Relaxed surfaces of Al8SbAs7 (F-43m)

Miller indices refer to the conventional cell with roughly a = 11.6 Å. A slab's termination, or an adsorbate's site, needn't be the most stable one. Unless it was free, the lattice is the bulk crystal's, which may come from another functional.

A (110) slab (40 Al, 35 As and 5 Sb atoms), relaxed in r2SCAN with the first 32 atoms held:
80
Lattice="8.1208 0 0 0 11.4845 0 0 0 32.6329" pbc="T T F"
As 0 0.005 13.312
As 4.06 0 13.312
Al 2.036 1.432 13.312
Al 6.085 1.432 13.312
As 0 5.737 13.312
Sb 4.06 5.742 13.312
Al 1.949 7.235 13.312
Al 6.172 7.235 13.312
As 2.027 2.871 15.338
As 6.094 2.871 15.338
Al 0 4.311 15.348
As 2.034 8.613 15.346
As 6.087 8.613 15.346
Al 0 9.992 15.261
Al 4.06 10.053 15.336
Al 4.06 4.249 15.423
Sb 0 0 17.372
Al 2.111 1.493 17.372
Al 6.009 1.493 17.372
As 0 5.742 17.372
As 4.06 5.747 17.372
Al 2.025 7.174 17.372
Al 6.096 7.174 17.372
As 4.06 11.479 17.372
Al 4.06 4.249 19.321
As 2.027 2.871 19.406
As 6.094 2.871 19.406
Al 0 4.311 19.397
As 2.034 8.613 19.399
As 6.087 8.613 19.399
Al 4.06 10.053 19.408
Al 0 9.992 19.483
As 2.052 2.835 7.042
As 6.069 2.835 7.042
As 2.086 8.317 7.059
As 6.034 8.317 7.059
Al 0 9.418 7.58
Al 4.06 4.012 7.684
Al 4.06 9.573 7.726
Al 0 3.928 7.753
Sb 0 0.009 9.122
Al 2.121 1.53 9.13
Al 6 1.53 9.13
As 4.06 0.005 9.25
Al 2.032 7.18 9.244
Al 6.089 7.18 9.244
As 0 5.767 9.337
As 4.06 5.774 9.32
Al 4.06 4.201 11.228
As 2.018 2.822 11.259
As 6.103 2.822 11.259
Al 0 4.282 11.318
As 2.024 8.626 11.281
As 6.096 8.626 11.281
Al 0 10.036 11.325
Al 4.06 10.057 11.307
Al 2.032 1.416 21.403
Al 6.088 1.416 21.403
As 0 5.717 21.427
Al 1.945 7.228 21.412
Al 6.176 7.228 21.412
As 4.06 11.473 21.419
Sb 4.06 5.698 21.493
As 0 11.462 21.497
As 2.015 2.855 23.438
As 6.106 2.855 23.438
As 2.018 8.66 23.429
As 6.102 8.66 23.429
Al 0 4.311 23.504
Al 4.06 10.07 23.482
Al 0 10.078 23.594
Al 4.06 4.225 23.678
Al 2.044 6.75 24.936
Al 6.077 6.75 24.936
Al 2.064 1.028 25.028
Al 6.057 1.028 25.028
As 0 5.609 25.586
As 4.06 11.312 25.598
As 4.06 5.625 25.709
Sb 0 11.268 26.019
